Relaxed structures from a DFT study of these cases:
- a 2-atom Ir cluster on bare α-Al2O3(0001)
- a single Ir adatom on bare α-Al2O3(0001)
- a 3-atom Ir cluster on bare α-Al2O3(0001)
- a 4-atom Ir cluster on bare α-Al2O3(0001)
- a 5-atom Ir cluster on bare α-Al2O3(0001)
- a 6-atom Ir cluster on bare α-Al2O3(0001)

They can include metastable forms and reference structures, such as a clean host or a free molecule. Learned potentials proposed many of the starting structures, and made any amorphous part.

A slab (Al56Ir4O84, net moment 2 μB), relaxed in r2SCAN+rVV10 with the first 35 atoms held:
144
Lattice="12.5758 0 0 -6.2879 10.891 0 0 0 25.3" pbc="T T F"
Al 0.001 0 2
Al 8.085 1.556 2
Al 3.594 3.112 2
Al -0.897 4.668 2
Al 7.187 6.224 2
Al 2.696 7.78 2
Al -1.796 9.336 2
O 11.002 0.59 2.137
O 1.299 1.069 2.137
O 3.871 1.453 2.137
O 6.511 2.146 2.137
O 9.383 2.625 2.137
O -0.621 3.009 2.137
O 2.019 3.702 2.137
O 4.892 4.181 2.137
O 7.464 4.565 2.137
O -2.472 5.258 2.137
O 0.401 5.737 2.137
O 2.972 6.121 2.137
O 5.612 6.814 2.137
O -4.091 7.293 2.137
O -1.519 7.677 2.137
O 1.121 8.369 2.137
O 3.994 8.848 2.137
O 6.565 9.233 2.137
O -3.37 9.925 2.137
O -0.498 10.404 2.137
O 2.074 10.789 2.137
Al 5.39 1.038 3.002
Al 0.899 2.593 3.002
Al 8.984 4.149 3.002
Al 4.492 5.705 3.002
Al 0.001 7.261 3.002
Al -4.49 8.817 3.002
Al 3.594 10.373 3.002
Al 2.694 0.519 3.284
Al 10.78 2.072 3.284
Al 6.29 3.632 3.284
Al 1.799 5.185 3.276
Al -2.696 6.744 3.283
Al 5.393 8.297 3.285
Al 0.898 9.857 3.284
O 4.279 0.063 4.285
O 6.793 0.56 4.288
O 9.59 0.932 4.288
O -0.219 1.616 4.284
O 2.301 2.11 4.27
O 5.108 2.486 4.278
O 7.87 3.172 4.287
O 10.378 3.669 4.278
O 0.607 4.047 4.275
O 3.383 4.735 4.27
O 5.898 5.227 4.282
O 8.697 5.601 4.284
O -1.118 6.288 4.279
O 1.396 6.793 4.279
O 4.21 7.162 4.275
O 6.979 7.843 4.275
O -3.084 8.341 4.284
O -0.287 8.716 4.291
O 2.472 9.398 4.29
O 4.992 9.896 4.286
O -4.778 10.263 4.277
Al 8.082 1.557 5.187
Al 3.6 3.11 5.151
Al -0.909 4.659 5.155
Al 7.19 6.231 5.179
Al 2.704 7.782 5.162
Al -1.803 9.342 5.183
Al -6.282 10.883 5.182
Al 5.391 1.038 5.592
Al 0.89 2.568 5.601
Al 8.975 4.148 5.588
Al 4.519 5.707 5.605
Al -0.013 7.278 5.571
Al -4.491 8.819 5.586
Al 3.597 10.377 5.589
O 2.216 3.59 6.402
O 0.213 5.648 6.445
O 2.964 6.35 6.42
O 8.374 0.098 6.496
O 11.174 0.479 6.487
O 1.112 0.949 6.453
O 3.879 1.66 6.478
O 6.678 2.035 6.493
O 9.203 2.537 6.498
O -0.611 3.236 6.471
O 4.691 4.078 6.471
O 7.472 4.771 6.484
O -2.298 5.142 6.48
O 5.81 6.715 6.453
O 8.307 7.204 6.483
O -1.504 7.882 6.491
O 1.277 8.222 6.536
O 3.802 8.753 6.48
O 6.579 9.432 6.487
O -3.198 9.814 6.488
O -0.681 10.307 6.488
Al 1.812 5.168 7.217
Al 2.672 0.548 7.487
Al 10.809 2.074 7.5
Al 6.262 3.657 7.498
Al -2.702 6.741 7.474
Al 5.395 8.28 7.484
Al 0.899 9.854 7.497
Al 3.574 3.11 7.733
Al -0.888 4.651 7.736
Al 0.008 0.019 7.767
Al 8.084 1.565 7.77
Al 7.164 6.218 7.764
Al 2.734 7.755 7.758
Al -1.805 9.354 7.765
O 0.718 4.214 8.524
O 3.209 4.756 8.516
O 6.957 0.455 8.636
O 9.607 1.139 8.635
O -0.366 1.552 8.611
O 2.423 2.046 8.584
O 5.079 2.719 8.64
O 7.678 3.087 8.637
O -1.994 3.569 8.649
O 6.035 5.128 8.612
O 8.707 5.807 8.617
O -1.278 6.169 8.612
O 4.233 7.316 8.59
O 6.791 7.744 8.638
O -2.908 8.226 8.63
O -0.284 8.934 8.649
O 2.299 9.272 8.639
O 5.17 9.782 8.622
O -4.765 10.482 8.637
O -2.203 10.88 8.628
Al 8.989 4.147 8.741
O 1.556 6.603 8.66
Al -4.488 8.819 8.743
Al 3.592 10.364 8.745
Al 5.382 1.06 8.775
Al -0.024 7.279 8.756
Al 0.896 2.549 9.241
Al 4.565 5.744 9.26
Ir 1.918 4.995 10.118
Ir 0.668 3.429 11.568
Ir 3.775 5.704 11.579
Ir 3.007 3.49 11.714

A slab (Al56Ir4O84, net moment 2 μB), relaxed in PBEsol with the first 35 atoms held:
144
Lattice="12.5758 0 0 -6.2879 10.891 0 0 0 25.3" pbc="T T F"
Al 0.001 0 2
Al 8.085 1.556 2
Al 3.594 3.112 2
Al -0.897 4.668 2
Al 7.187 6.224 2
Al 2.696 7.78 2
Al -1.796 9.336 2
O 11.002 0.59 2.137
O 1.299 1.069 2.137
O 3.871 1.453 2.137
O 6.511 2.146 2.137
O 9.383 2.625 2.137
O -0.621 3.009 2.137
O 2.019 3.702 2.137
O 4.892 4.181 2.137
O 7.464 4.565 2.137
O -2.472 5.258 2.137
O 0.401 5.737 2.137
O 2.972 6.121 2.137
O 5.612 6.814 2.137
O -4.091 7.293 2.137
O -1.519 7.677 2.137
O 1.121 8.369 2.137
O 3.994 8.848 2.137
O 6.565 9.233 2.137
O -3.37 9.925 2.137
O -0.498 10.404 2.137
O 2.074 10.789 2.137
Al 5.39 1.038 3.002
Al 0.899 2.593 3.002
Al 8.984 4.149 3.002
Al 4.492 5.705 3.002
Al 0.001 7.261 3.002
Al -4.49 8.817 3.002
Al 3.594 10.373 3.002
Al 2.697 0.52 3.287
Al 10.777 2.077 3.291
Al 6.291 3.631 3.295
Al 1.796 5.189 3.299
Al -2.695 6.741 3.297
Al 5.39 8.295 3.292
Al 0.903 9.853 3.3
O 4.286 0.065 4.292
O 6.787 0.556 4.296
O 9.594 0.933 4.291
O -0.219 1.631 4.266
O 2.305 2.12 4.286
O 5.106 2.492 4.291
O 7.866 3.17 4.291
O 10.381 3.672 4.289
O 0.613 4.053 4.299
O 3.376 4.739 4.289
O 5.892 5.223 4.29
O 8.698 5.593 4.283
O -1.112 6.292 4.301
O 1.403 6.788 4.306
O 4.205 7.156 4.293
O 6.97 7.839 4.288
O -3.086 8.332 4.286
O -0.279 8.721 4.311
O 2.478 9.397 4.302
O 4.985 9.888 4.273
O -4.771 10.264 4.273
Al 12.565 0.002 5.107
Al 8.087 1.553 5.192
Al 3.594 3.126 5.176
Al -0.909 4.67 5.2
Al 7.192 6.215 5.186
Al 2.706 7.781 5.208
Al -1.796 9.329 5.187
Al 5.41 1.039 5.59
Al 0.89 2.624 5.612
Al 8.982 4.149 5.596
Al 4.49 5.706 5.598
Al 0.009 7.261 5.614
Al -4.493 8.789 5.615
Al 3.582 10.374 5.631
O 1.113 0.965 6.407
O -3.163 9.817 6.437
O 8.347 0.111 6.488
O 11.196 0.493 6.454
O 3.889 1.659 6.481
O 6.676 2.032 6.509
O 9.197 2.53 6.497
O -0.628 3.209 6.486
O 2.213 3.584 6.494
O 4.705 4.086 6.499
O 7.476 4.761 6.498
O -2.305 5.136 6.512
O 0.222 5.639 6.515
O 2.996 6.328 6.526
O 5.783 6.696 6.489
O 8.307 7.166 6.464
O -1.502 7.888 6.517
O 1.298 8.27 6.536
O 3.827 8.756 6.51
O 6.554 9.45 6.451
O -0.708 10.354 6.584
Al 2.686 0.521 7.269
Al 10.77 2.059 7.477
Al 6.29 3.633 7.504
Al 1.791 5.171 7.533
Al -2.713 6.746 7.523
Al 5.417 8.288 7.481
Al 0.026 0.008 7.627
Al 0.92 9.864 7.551
Al 8.095 1.538 7.786
Al 3.572 3.122 7.777
Al -0.881 4.639 7.799
Al 7.198 6.241 7.779
Al 2.715 7.815 7.818
Al -1.841 9.31 7.809
O -4.667 10.401 8.455
O 9.621 1.116 8.622
O -0.369 1.477 8.643
O 2.404 1.964 8.606
O 5.087 2.693 8.647
O 6.072 5.116 8.645
O 6.8 7.781 8.591
O -2.975 8.229 8.648
O 6.981 0.445 8.701
O 7.675 3.066 8.655
O -2.001 3.522 8.666
Al 8.99 4.135 8.734
O 0.635 4.2 8.652
O 3.189 4.627 8.68
Al 4.491 5.72 8.734
O 8.703 5.806 8.67
O -1.304 6.177 8.661
O 1.589 6.677 8.673
O 4.244 7.402 8.675
O -0.295 8.938 8.684
O 2.343 9.342 8.705
O 5.204 9.865 8.677
O -2.273 10.882 8.744
Al 5.398 1.034 8.75
Al -0.003 7.262 8.752
Al 3.599 10.414 9.216
Al 0.851 2.621 9.322
Al -4.52 8.751 9.281
Ir 2.383 0.483 10.192
Ir 12.187 0.059 10.399
Ir -5.013 9.652 11.492
Ir 0.902 1.696 11.581

A slab (Al56Ir4O84, net moment 4 μB), relaxed in rev-vdW-DF2 with the first 35 atoms held:
144
Lattice="12.5758 0 0 -6.2879 10.891 0 0 0 25.3" pbc="T T F"
Al 0.001 0 2
Al 8.085 1.556 2
Al 3.594 3.112 2
Al -0.897 4.668 2
Al 7.187 6.224 2
Al 2.696 7.78 2
Al -1.796 9.336 2
O 11.002 0.59 2.137
O 1.299 1.069 2.137
O 3.871 1.453 2.137
O 6.511 2.146 2.137
O 9.383 2.625 2.137
O -0.621 3.009 2.137
O 2.019 3.702 2.137
O 4.892 4.181 2.137
O 7.464 4.565 2.137
O -2.472 5.258 2.137
O 0.401 5.737 2.137
O 2.972 6.121 2.137
O 5.612 6.814 2.137
O -4.091 7.293 2.137
O -1.519 7.677 2.137
O 1.121 8.369 2.137
O 3.994 8.848 2.137
O 6.565 9.233 2.137
O -3.37 9.925 2.137
O -0.498 10.404 2.137
O 2.074 10.789 2.137
Al 5.39 1.038 3.002
Al 0.899 2.593 3.002
Al 8.984 4.149 3.002
Al 4.492 5.705 3.002
Al 0.001 7.261 3.002
Al -4.49 8.817 3.002
Al 3.594 10.373 3.002
Al 2.699 0.52 3.296
Al 10.776 2.077 3.299
Al 6.29 3.631 3.304
Al 1.797 5.189 3.306
Al -2.695 6.742 3.304
Al 5.39 8.295 3.3
Al 0.902 9.854 3.309
O 4.284 0.066 4.302
O 6.788 0.557 4.307
O 9.593 0.935 4.302
O -0.221 1.628 4.277
O 2.305 2.12 4.295
O 5.105 2.491 4.304
O 7.867 3.172 4.3
O 10.384 3.672 4.299
O 0.613 4.052 4.309
O 3.375 4.736 4.303
O 5.892 5.222 4.3
O 8.698 5.595 4.294
O -1.112 6.291 4.306
O 1.405 6.787 4.314
O 4.205 7.158 4.304
O 6.971 7.837 4.293
O -3.084 8.333 4.295
O -0.278 8.72 4.316
O 2.478 9.396 4.313
O 4.984 9.891 4.28
O -4.771 10.267 4.283
Al 12.566 0 5.121
Al 8.084 1.556 5.203
Al 3.594 3.12 5.192
Al -0.907 4.673 5.206
Al 7.191 6.216 5.197
Al 2.705 7.78 5.219
Al -1.793 9.33 5.198
Al 5.405 1.036 5.622
Al 0.89 2.621 5.625
Al 8.983 4.152 5.616
Al 4.491 5.703 5.618
Al 0.011 7.264 5.631
Al -4.491 8.794 5.627
Al 3.581 10.374 5.644
O 1.114 0.974 6.435
O 6.536 9.441 6.448
O 8.348 0.111 6.514
O 11.19 0.493 6.483
O 3.874 1.654 6.515
O 6.682 2.038 6.524
O 9.199 2.531 6.516
O -0.627 3.208 6.509
O 2.209 3.581 6.525
O 4.707 4.078 6.519
O 7.473 4.763 6.516
O -2.299 5.143 6.527
O 0.226 5.639 6.526
O 2.992 6.329 6.541
O 5.786 6.695 6.506
O 8.308 7.171 6.487
O -1.501 7.885 6.53
O 3.83 8.759 6.534
O -3.159 9.818 6.456
O 1.304 8.273 6.552
O -0.698 10.335 6.584
Al 2.678 0.502 7.328
Al 10.767 2.064 7.493
Al 6.291 3.631 7.52
Al 1.795 5.18 7.542
Al -2.706 6.752 7.535
Al 5.422 8.284 7.494
Al 0.028 0 7.648
Al 0.916 9.867 7.563
Al 8.09 1.542 7.808
Al 3.579 3.115 7.802
Al -0.885 4.65 7.809
Al 7.2 6.238 7.801
Al 2.716 7.819 7.839
Al -1.825 9.32 7.823
O -4.704 10.387 8.443
O 6.803 7.778 8.623
O 6.969 0.453 8.729
O 9.62 1.123 8.655
O -0.361 1.482 8.676
O 2.416 1.973 8.692
O 5.092 2.689 8.686
O 7.682 3.07 8.69
O -1.998 3.531 8.697
O 0.632 4.221 8.671
O 3.194 4.628 8.708
O 6.071 5.118 8.677
O 8.707 5.803 8.695
O -1.297 6.183 8.69
O 1.59 6.685 8.704
O 4.244 7.397 8.704
O -2.96 8.236 8.667
O -0.288 8.937 8.716
O 2.352 9.35 8.732
O 5.22 9.867 8.729
Al 8.994 4.137 8.837
Al 4.494 5.719 8.837
Al 0 7.264 8.85
O -2.259 10.883 8.781
Al 5.396 1.042 8.933
Al -4.511 8.79 9.241
Al 3.614 10.419 9.231
Al 0.845 2.646 9.324
Ir 2.47 0.628 10.396
Ir 12.254 0.114 10.471
Ir -4.897 9.671 11.515
Ir 0.855 1.864 11.658

A slab (Al56Ir4O84, net moment 2 μB), relaxed in PBEsol with the first 35 atoms held:
144
Lattice="12.5758 0 0 -6.2879 10.891 0 0 0 25.3" pbc="T T F"
Al 0.001 0 2
Al 8.085 1.556 2
Al 3.594 3.112 2
Al -0.897 4.668 2
Al 7.187 6.224 2
Al 2.696 7.78 2
Al -1.796 9.336 2
O 11.002 0.59 2.137
O 1.299 1.069 2.137
O 3.871 1.453 2.137
O 6.511 2.146 2.137
O 9.383 2.625 2.137
O -0.621 3.009 2.137
O 2.019 3.702 2.137
O 4.892 4.181 2.137
O 7.464 4.565 2.137
O -2.472 5.258 2.137
O 0.401 5.737 2.137
O 2.972 6.121 2.137
O 5.612 6.814 2.137
O -4.091 7.293 2.137
O -1.519 7.677 2.137
O 1.121 8.369 2.137
O 3.994 8.848 2.137
O 6.565 9.233 2.137
O -3.37 9.925 2.137
O -0.498 10.404 2.137
O 2.074 10.789 2.137
Al 5.39 1.038 3.002
Al 0.899 2.593 3.002
Al 8.984 4.149 3.002
Al 4.492 5.705 3.002
Al 0.001 7.261 3.002
Al -4.49 8.817 3.002
Al 3.594 10.373 3.002
Al 2.694 0.52 3.297
Al 10.779 2.072 3.297
Al 6.29 3.632 3.297
Al 1.8 5.18 3.287
Al -2.7 6.744 3.294
Al 5.397 8.298 3.295
Al 0.898 9.86 3.296
O 4.276 0.068 4.291
O 6.791 0.557 4.296
O 9.586 0.927 4.298
O -0.223 1.618 4.293
O 2.297 2.112 4.277
O 5.109 2.487 4.286
O 7.867 3.173 4.296
O 10.373 3.662 4.285
O 0.604 4.055 4.289
O 3.382 4.739 4.276
O 5.899 5.225 4.291
O 8.699 5.601 4.29
O -1.117 6.285 4.286
O 1.399 6.8 4.29
O 4.222 7.16 4.277
O 6.983 7.845 4.283
O -3.071 8.338 4.306
O -0.288 8.716 4.304
O 2.458 9.387 4.314
O 4.985 9.89 4.296
O -4.774 10.261 4.286
Al 8.077 1.557 5.203
Al 3.598 3.112 5.165
Al -0.924 4.649 5.181
Al 7.194 6.232 5.195
Al 2.734 7.767 5.173
Al -1.8 9.364 5.213
Al 6.291 10.882 5.195
Al -0.016 7.267 5.519
Al 5.387 1.048 5.612
Al 0.89 2.572 5.62
Al 8.969 4.145 5.605
Al 4.527 5.7 5.622
Al -4.488 8.816 5.606
Al 3.586 10.378 5.61
O 2.216 3.598 6.415
O 2.971 6.356 6.427
O 8.361 0.092 6.524
O 11.167 0.48 6.506
O 1.111 0.947 6.465
O 3.87 1.664 6.494
O 6.678 2.041 6.511
O 9.201 2.533 6.516
O -0.613 3.245 6.492
O 4.691 4.075 6.487
O 7.468 4.772 6.504
O -2.306 5.134 6.491
O 0.217 5.68 6.478
O 5.811 6.72 6.468
O 8.312 7.2 6.505
O 3.776 8.747 6.499
O 6.575 9.43 6.504
O -3.19 9.809 6.511
O -0.688 10.32 6.505
O -1.457 7.853 6.551
O 1.192 8.171 6.648
Al 1.827 5.173 7.26
Al 2.667 0.558 7.517
Al 10.809 2.078 7.531
Al 6.256 3.66 7.526
Al -2.708 6.728 7.533
Al 5.394 8.278 7.513
Al 0.879 9.882 7.572
Al 0.006 0.025 7.791
Al 8.081 1.574 7.797
Al 3.566 3.113 7.763
Al -0.895 4.652 7.788
Al 7.158 6.219 7.792
Al 2.739 7.743 7.819
Al -1.812 9.375 7.83
Al -0.011 7.312 8.232
O 0.722 4.209 8.548
O 3.214 4.76 8.542
O -0.37 1.555 8.642
O 2.418 2.047 8.616
O 6.034 5.127 8.646
O -1.266 6.192 8.603
O 4.244 7.319 8.632
O 5.174 9.779 8.649
O 4.065 0.008 8.677
O 6.96 0.475 8.692
O 9.606 1.154 8.67
O 5.076 2.735 8.673
O 7.664 3.089 8.672
O -1.995 3.563 8.694
O 8.696 5.814 8.666
O 1.545 6.576 8.653
O 6.777 7.742 8.674
O -2.917 8.227 8.662
O -0.289 8.949 8.673
O 2.296 9.276 8.675
O -4.769 10.494 8.67
Al 5.375 1.073 8.82
Al 8.983 4.149 8.759
Al -4.498 8.823 8.754
Al 3.592 10.373 8.751
Al 0.894 2.552 9.305
Al 4.564 5.74 9.321
Ir 1.901 5.014 10.128
Ir 0.644 3.473 11.596
Ir 3.719 5.766 11.609
Ir 2.967 3.567 11.794

A slab (Al56Ir4O84, net moment 2 μB), relaxed in rev-vdW-DF2 with the first 35 atoms held:
144
Lattice="12.5758 0 0 -6.2879 10.891 0 0 0 25.3" pbc="T T F"
Al 0.001 0 2
Al 8.085 1.556 2
Al 3.594 3.112 2
Al -0.897 4.668 2
Al 7.187 6.224 2
Al 2.696 7.78 2
Al -1.796 9.336 2
O 11.002 0.59 2.137
O 1.299 1.069 2.137
O 3.871 1.453 2.137
O 6.511 2.146 2.137
O 9.383 2.625 2.137
O -0.621 3.009 2.137
O 2.019 3.702 2.137
O 4.892 4.181 2.137
O 7.464 4.565 2.137
O -2.472 5.258 2.137
O 0.401 5.737 2.137
O 2.972 6.121 2.137
O 5.612 6.814 2.137
O -4.091 7.293 2.137
O -1.519 7.677 2.137
O 1.121 8.369 2.137
O 3.994 8.848 2.137
O 6.565 9.233 2.137
O -3.37 9.925 2.137
O -0.498 10.404 2.137
O 2.074 10.789 2.137
Al 5.39 1.038 3.002
Al 0.899 2.593 3.002
Al 8.984 4.149 3.002
Al 4.492 5.705 3.002
Al 0.001 7.261 3.002
Al -4.49 8.817 3.002
Al 3.594 10.373 3.002
Al 2.694 0.519 3.305
Al 10.779 2.072 3.305
Al 6.29 3.632 3.305
Al 1.8 5.18 3.296
Al -2.7 6.745 3.303
Al 5.397 8.298 3.302
Al 0.898 9.86 3.304
O 4.275 0.068 4.3
O 6.792 0.558 4.304
O 9.586 0.927 4.307
O -0.223 1.618 4.302
O 2.297 2.111 4.286
O 5.109 2.49 4.296
O 7.867 3.173 4.304
O 10.376 3.662 4.295
O 0.604 4.056 4.298
O 3.38 4.737 4.286
O 5.9 5.225 4.301
O 8.7 5.602 4.299
O -1.117 6.286 4.297
O 1.4 6.798 4.302
O 4.221 7.161 4.287
O 6.981 7.844 4.293
O -3.072 8.338 4.315
O -0.287 8.717 4.316
O 2.457 9.386 4.324
O 4.985 9.889 4.304
O -4.775 10.263 4.296
Al 8.077 1.557 5.213
Al 3.597 3.111 5.178
Al -0.922 4.651 5.192
Al 7.195 6.231 5.205
Al 2.734 7.767 5.186
Al -1.8 9.363 5.223
Al 6.289 10.881 5.205
Al -0.016 7.269 5.545
Al 5.388 1.049 5.631
Al 0.889 2.571 5.634
Al 8.97 4.144 5.625
Al 4.527 5.701 5.636
Al -4.488 8.817 5.626
Al 3.585 10.377 5.63
O 2.213 3.597 6.437
O 2.971 6.352 6.449
O 8.356 0.093 6.54
O 11.168 0.481 6.52
O 1.112 0.948 6.486
O 3.868 1.664 6.51
O 6.681 2.047 6.528
O 9.205 2.529 6.532
O -0.613 3.241 6.513
O 4.692 4.077 6.509
O 7.466 4.771 6.519
O -2.302 5.137 6.508
O 0.221 5.673 6.498
O 5.809 6.721 6.488
O 8.313 7.196 6.52
O 3.779 8.744 6.516
O 6.57 9.431 6.52
O -3.189 9.815 6.527
O -0.686 10.318 6.521
O -1.465 7.856 6.571
O 1.197 8.179 6.668
Al 1.826 5.17 7.283
Al 2.668 0.557 7.533
Al 10.805 2.074 7.545
Al 6.26 3.659 7.542
Al -2.709 6.729 7.545
Al 5.394 8.28 7.529
Al 0.88 9.886 7.585
Al 0.003 0.022 7.809
Al 8.081 1.575 7.817
Al 3.569 3.11 7.786
Al -0.896 4.649 7.807
Al 7.162 6.218 7.811
Al 2.742 7.749 7.838
Al -1.815 9.379 7.847
Al -0.009 7.315 8.322
O 2.417 2.047 8.641
O 0.717 4.206 8.585
O 3.218 4.755 8.578
O -1.268 6.188 8.634
O 4.07 0.011 8.705
O 6.955 0.481 8.718
O 9.602 1.148 8.7
O -0.374 1.55 8.664
O 5.078 2.73 8.701
O 7.672 3.091 8.702
O -1.999 3.564 8.721
O 6.038 5.128 8.67
O 8.698 5.811 8.693
O 1.552 6.583 8.688
O 4.245 7.319 8.657
O 6.784 7.744 8.7
O -2.92 8.231 8.688
O -0.293 8.959 8.705
O 2.299 9.28 8.706
O 5.17 9.781 8.68
O -4.772 10.489 8.697
Al 5.373 1.074 8.921
Al 8.985 4.151 8.864
Al -4.497 8.823 8.859
Al 3.592 10.372 8.858
Al 0.89 2.541 9.331
Al 4.573 5.743 9.348
Ir 1.904 5.013 10.182
Ir 0.667 3.419 11.651
Ir 3.755 5.771 11.66
Ir 3.008 3.552 11.837

A slab (Al56Ir5O84, net moment 3 μB), relaxed in r2SCAN+rVV10 with the first 35 atoms held:
145
Lattice="12.5758 0 0 -6.2879 10.891 0 0 0 25.3" pbc="T T F"
Al 0.001 0 2
Al 8.085 1.556 2
Al 3.594 3.112 2
Al -0.897 4.668 2
Al 7.187 6.224 2
Al 2.696 7.78 2
Al -1.796 9.336 2
O 11.002 0.59 2.137
O 1.299 1.069 2.137
O 3.871 1.453 2.137
O 6.511 2.146 2.137
O 9.383 2.625 2.137
O -0.621 3.009 2.137
O 2.019 3.702 2.137
O 4.892 4.181 2.137
O 7.464 4.565 2.137
O -2.472 5.258 2.137
O 0.401 5.737 2.137
O 2.972 6.121 2.137
O 5.612 6.814 2.137
O -4.091 7.293 2.137
O -1.519 7.677 2.137
O 1.121 8.369 2.137
O 3.994 8.848 2.137
O 6.565 9.233 2.137
O -3.37 9.925 2.137
O -0.498 10.404 2.137
O 2.074 10.789 2.137
Al 5.39 1.038 3.002
Al 0.899 2.593 3.002
Al 8.984 4.149 3.002
Al 4.492 5.705 3.002
Al 0.001 7.261 3.002
Al -4.49 8.817 3.002
Al 3.594 10.373 3.002
Al 2.699 0.52 3.285
Al 10.781 2.076 3.278
Al 6.286 3.633 3.28
Al 1.798 5.185 3.285
Al -2.696 6.741 3.288
Al 5.392 8.297 3.284
Al 0.898 9.853 3.276
O 4.272 0.061 4.282
O 6.785 0.553 4.258
O 9.601 0.929 4.257
O -0.208 1.62 4.283
O 2.293 2.12 4.279
O 5.096 2.491 4.272
O 7.869 3.184 4.259
O 10.39 3.68 4.282
O 0.606 4.048 4.286
O 3.372 4.731 4.281
O 5.887 5.234 4.276
O 8.701 5.608 4.29
O -1.117 6.291 4.295
O 1.398 6.782 4.285
O 4.206 7.155 4.278
O 6.98 7.842 4.293
O -3.082 8.336 4.301
O -0.291 8.703 4.288
O 2.481 9.39 4.276
O 5.001 9.888 4.28
O -4.769 10.269 4.291
Al 8.08 1.56 5.109
Al 3.591 3.114 5.176
Al -0.902 4.674 5.18
Al 7.18 6.22 5.188
Al 2.703 7.772 5.165
Al -1.795 9.339 5.185
Al -6.277 10.887 5.173
Al 5.369 1.048 5.602
Al 0.911 2.594 5.576
Al 8.973 4.168 5.608
Al 4.493 5.708 5.586
Al -0.007 7.25 5.589
Al -4.481 8.809 5.603
Al 3.608 10.357 5.588
O 8.369 0.116 6.406
O 11.203 0.477 6.43
O 3.852 1.673 6.449
O 6.696 2.031 6.412
O 9.208 2.512 6.401
O -0.684 10.284 6.442
O 1.105 0.999 6.518
O -0.615 3.215 6.484
O 2.176 3.593 6.487
O 4.699 4.091 6.464
O 7.452 4.792 6.451
O -2.286 5.133 6.511
O 0.209 5.639 6.491
O 2.975 6.331 6.476
O 5.78 6.707 6.489
O 8.32 7.195 6.517
O 1.29 8.263 6.472
O 3.794 8.74 6.473
O 6.582 9.441 6.484
O -3.186 9.812 6.502
O -1.465 7.883 6.566
Al 10.769 2.054 7.301
Al 0.912 9.884 7.291
Al 6.276 3.619 7.445
Al 2.731 0.532 7.507
Al 1.792 5.185 7.478
Al -2.701 6.722 7.542
Al 5.385 8.303 7.49
Al 8.063 1.574 7.647
Al 2.705 7.786 7.747
Al 3.612 3.099 7.76
Al -0.925 4.668 7.779
Al 7.203 6.196 7.78
Al -1.781 9.385 7.796
Al 6.274 10.88 7.764
O 6.919 0.438 8.504
O 9.621 1.077 8.47
O 7.69 3.083 8.489
O 4.157 0.029 8.616
O -0.46 1.542 8.648
O 2.478 2.01 8.641
O 5.13 2.672 8.568
O 0.596 4.243 8.63
O 3.189 4.638 8.614
O 6.062 5.104 8.63
O 1.567 6.693 8.613
O 4.204 7.367 8.639
O 6.797 7.742 8.631
O 2.31 9.365 8.583
O 5.139 9.79 8.598
O -4.77 10.483 8.635
Al 0.897 2.584 8.713
O 10.485 3.522 8.652
O 8.708 5.736 8.671
O -1.296 6.181 8.677
O -2.893 8.244 8.665
O -0.211 8.978 8.728
Al 4.49 5.703 8.775
Al -0.007 7.268 8.791
Al -4.485 8.82 8.775
Al 5.386 1.109 9.245
Al 8.875 4.097 9.194
Al 3.651 10.364 9.229
Ir 10.136 2.11 10.262
Ir 1.131 10.155 10.255
Ir 8.03 2.247 11.401
Ir 9.277 0.092 11.523
Ir 6.14 0.845 11.577
